Relaxed crystal structures

TlGaSe2 (I4/mcm), relaxed in r2SCAN:
{"group": "I4/mcm", "cell": {"a": 7.808, "c": 6.949}, "sites": [["Ga", "4a", 0, 0, 0.25], ["Tl", "4b", 0, 0.5, 0.25], ["Se", "8h", 0.187, 0.687, 0]]}

GaRh3Se6 (I41/amd), relaxed in r2SCAN:
{"group": "I4_1/amd", "origin": 2, "cell": {"a": 7.435, "c": 31.097}, "sites": [["Rh", "8c", 0, 0, 0], ["Rh", "16h", 0, 0.9933, 0.3321], ["Ga", "8e", 0, 0.25, 0.2058], ["Se", "16h", 0, 0.972, 0.2532], ["Se", "16h", 0, 0.0276, 0.0802], ["Se", "16h", 0, 0.0237, 0.4125]]}

GaRhSe3 (Pnma), relaxed in r2SCAN:
{"group": "Pnma", "cell": {"a": 10.188, "b": 3.782, "c": 12.552}, "sites": [["Rh", "4c", 0.0953, 0.25, 0.1067], ["Ga", "4c", 0.2438, 0.75, 0.2932], ["Se", "4c", 0.9357, 0.75, 0.0914], ["Se", "4c", 0.2607, 0.75, 0.1029], ["Se", "4c", 0.0976, 0.25, 0.309]]}

LaGaSe3 (Pnma), relaxed in r2SCAN:
{"group": "Pnma", "cell": {"a": 8.306, "b": 4.066, "c": 13.9}, "sites": [["La", "4c", 0.4049, 0.25, 0.832], ["Ga", "4c", 0.1575, 0.25, 0.0573], ["Se", "4c", 0.3081, 0.25, 0.2113], ["Se", "4c", 0.1545, 0.25, 0.4947], ["Se", "4c", 0.0238, 0.25, 0.89]]}

GaPaSe4 (P4/nbm), relaxed in r2SCAN:
{"group": "P4/nbm", "origin": 1, "cell": {"a": 6.88, "c": 6.745}, "sites": [["Pa", "2a", 0, 0, 0], ["Ga", "2c", 0, 0.5, 0], ["Se", "8m", 0.1865, 0.6865, 0.2332]]}

GaPaSe4 (I41/a), relaxed in r2SCAN:
{"group": "I4_1/a", "origin": 2, "cell": {"a": 6.508, "c": 13.953}, "sites": [["Ga", "4a", 0, 0.25, 0.125], ["Pa", "4b", 0, 0.25, 0.625], ["Se", "16f", 0.179, 0.9826, 0.2131]]}

GaPaSe4 (C2/m), relaxed in r2SCAN:
{"group": "C2/m", "cell": {"a": 12.478, "b": 8.624, "c": 6.829, "beta": 90.97}, "sites": [["Pa", "4g", 0, 0.2538, 0], ["Ga", "4i", 0.3036, 0, 0.1658], ["Se", "8j", 0.1319, 0.2645, 0.6919], ["Se", "4i", 0.1091, 0, 0.1882], ["Se", "4i", 0.123, 0.5, 0.1664]]}

TlGaThSe4 (P4/nbm), relaxed in r2SCAN:
{"group": "P4/nbm", "origin": 1, "cell": {"a": 7.147, "c": 7.761}, "sites": [["Th", "2a", 0, 0, 0], ["Tl", "2b", 0, 0, 0.5], ["Ga", "2c", 0, 0.5, 0], ["Se", "8m", 0.1817, 0.6817, 0.2045]]}

Tl2Ga2Se3S (Fmm2), relaxed in r2SCAN:
{"group": "Fmm2", "cell": {"a": 6.395, "b": 11.383, "c": 11.462}, "sites": [["Tl", "8b", 0.25, 0.25, 0.25], ["Ga", "8d", 0.2459, 0, 0.0016], ["S", "4a", 0, 0, 0.1489], ["Se", "4a", 0, 0, 0.839], ["Se", "8c", 0, 0.3402, 0.0013]]}

Tl2Ga2Se3S (Aea2), relaxed in r2SCAN:
{"group": "Aea2", "cell": {"a": 6.339, "b": 11.673, "c": 11.562}, "sites": [["Tl", "8b", 0.2256, 0.2158, 0], ["Ga", "8b", 0.2475, 0.4945, 0.2514], ["Se", "4a", 0, 0, 0.5903], ["Se", "8b", 0.0071, 0.1567, 0.2523], ["S", "4a", 0, 0, 0.898]]}

Tl2Ga2Se3S (C2/c), relaxed in r2SCAN:
{"group": "C2/c", "cell": {"a": 10.711, "b": 10.74, "c": 15.624, "beta": 99.5}, "sites": [["Tl", "8f", 0.0403, 0.2009, 0.3956], ["Tl", "8f", 0.2248, 0.4303, 0.1192], ["Ga", "8f", 0.0986, 0.1915, 0.6606], ["Ga", "8f", 0.1435, 0.4332, 0.8401], ["Se", "4e", 0, 0.4301, 0.25], ["Se", "4e", 0, 0.9486, 0.25], ["S", "8f", 0.0474, 0.3081, 0.9278], ["Se", "8f", 0.2096, 0.0672, 0.567], ["Se", "8f", 0.2406, 0.1857, 0.2513]]}
